Relaxed surfaces of BiCuOTe (P4/nmm)

Miller indices refer to the conventional cell with roughly a = 4.1 Å, c = 9.6 Å. A slab's termination, or an adsorbate's site, needn't be the most stable one. Unless it was free, the lattice is the bulk crystal's, which may come from another functional.

A (102) slab (8 Bi, 8 Cu, 8 O and 8 Te atoms), relaxed in r2SCAN:
32
Lattice="4.0263 0 0 0 12.5635 0 0 0 25.2768" pbc="T T F"
Te 1.007 7.98 7.301
O 1.007 4.293 7.507
Bi 1.007 2.23 8.146
Bi 3.02 5.267 8.17
Cu 1.007 10.389 8.163
Te 3.02 11.917 8.28
Cu 3.02 9.004 8.611
O 3.02 3.015 8.863
Cu 1.007 8.158 9.948
O 1.007 1.837 10.356
Te 1.007 5.587 10.717
Bi 1.007 12.088 11.028
Bi 3.02 2.669 11.243
Te 3.02 9.333 11.352
O 3.02 0.525 11.872
Cu 3.02 6.758 11.977
Cu 1.007 5.466 13.3
O 1.007 11.699 13.405
Te 1.007 2.891 13.925
Bi 1.007 9.555 14.034
Bi 3.02 0.136 14.249
Te 3.02 6.637 14.56
O 3.02 10.387 14.921
Cu 3.02 4.066 15.329
O 1.007 9.209 16.414
Cu 1.007 3.22 16.666
Te 1.007 0.307 16.997
Cu 3.02 1.835 17.114
Bi 1.007 6.957 17.107
Bi 3.02 9.994 17.131
O 3.02 7.931 17.769
Te 3.02 4.244 17.976

A (101) slab (6 Bi, 6 Cu, 6 O and 6 Te atoms), relaxed in r2SCAN with the first 8 atoms held:
24
Lattice="4.0263 0 0 0 10.4504 0 0 0 24.6842" pbc="T T F"
Bi 1.007 1.39 10.945
O 3.02 2.511 11.413
Cu 1.007 7.736 11.413
Te 3.02 9.321 12.075
Te 1.007 5.375 12.609
O 1.007 1.735 13.271
Cu 3.02 6.96 13.271
Bi 3.02 2.855 13.739
Bi 1.007 2.88 7.496
O 3.02 3.901 7.841
Te 3.02 0.376 8.131
Te 1.007 6.833 8.707
Cu 1.007 9.35 8.719
O 1.007 3.28 9.591
Cu 3.02 8.129 9.756
Bi 3.02 4.528 9.972
Bi 1.007 10.168 14.712
Cu 1.007 6.567 14.929
O 3.02 0.965 15.093
Cu 3.02 5.346 15.965
Te 3.02 7.862 15.977
Te 1.007 3.87 16.553
O 1.007 0.344 16.843
Bi 3.02 1.365 17.188

A (100) slab (6 Bi, 6 Cu, 6 O and 6 Te atoms), relaxed in r2SCAN with the first 8 atoms held:
24
Lattice="4.0263 0 0 0 9.6436 0 0 0 24.5257" pbc="T T F"
Cu 1.007 0 11.256
Bi 3.02 3.608 11.256
O 1.007 4.822 11.256
Te 3.02 7.926 11.256
Cu 3.02 0 13.269
Te 1.007 1.718 13.269
O 3.02 4.822 13.269
Bi 1.007 6.036 13.269
Te 3.02 7.778 7.031
Bi 3.02 3.618 7.439
O 1.007 4.685 7.357
Cu 1.007 9.09 7.808
Bi 1.007 6.124 9.016
Te 1.007 1.659 9.072
O 3.02 4.76 9.238
Cu 3.02 9.477 9.21
Cu 1.007 0.167 15.316
O 1.007 4.884 15.287
Bi 3.02 3.519 15.51
Te 3.02 7.984 15.454
Cu 3.02 0.553 16.718
Bi 1.007 6.026 17.087
O 3.02 4.958 17.168
Te 1.007 1.866 17.494

A (103) slab (10 Bi, 10 Cu, 10 O and 10 Te atoms), relaxed in r2SCAN with the first 13 atoms held:
40
Lattice="4.0263 0 0 0 15.4563 0 0 0 27.107" pbc="T T F"
Cu 3.02 2.084 12.254
Te 3.02 4.729 12.341
O 1.007 9.812 12.254
Bi 1.007 7.481 12.561
Bi 3.02 10.57 13.203
Te 1.007 13.322 13.424
Cu 1.007 0.511 13.51
O 3.02 8.239 13.51
O 1.007 6.666 14.766
Cu 3.02 14.394 14.766
Te 3.02 1.582 14.853
Bi 1.007 4.335 15.074
Bi 3.02 7.423 15.715
O 1.007 0.538 7.507
Bi 1.007 13.917 7.648
Te 1.007 4.188 8.101
Bi 3.02 1.571 8.247
O 3.02 14.328 8.46
Cu 1.007 6.389 9.41
Te 3.02 7.961 9.646
Cu 3.02 4.887 9.666
O 1.007 13.003 9.678
Bi 1.007 10.533 10.16
Bi 3.02 13.711 10.701
Cu 1.007 3.809 10.775
Te 1.007 1.099 10.926
O 3.02 11.397 10.898
Te 1.007 10.21 15.863
O 3.02 5.013 16.049
Cu 1.007 12.889 16.075
O 1.007 3.554 17.254
Bi 1.007 1.211 17.433
Cu 3.02 11.233 17.41
Te 3.02 13.862 17.359
Bi 3.02 4.191 18.147
O 3.02 2.021 18.297
Te 1.007 6.97 18.487
Cu 1.007 9.891 18.574
Cu 3.02 8.401 18.994
Te 3.02 10.705 19.949
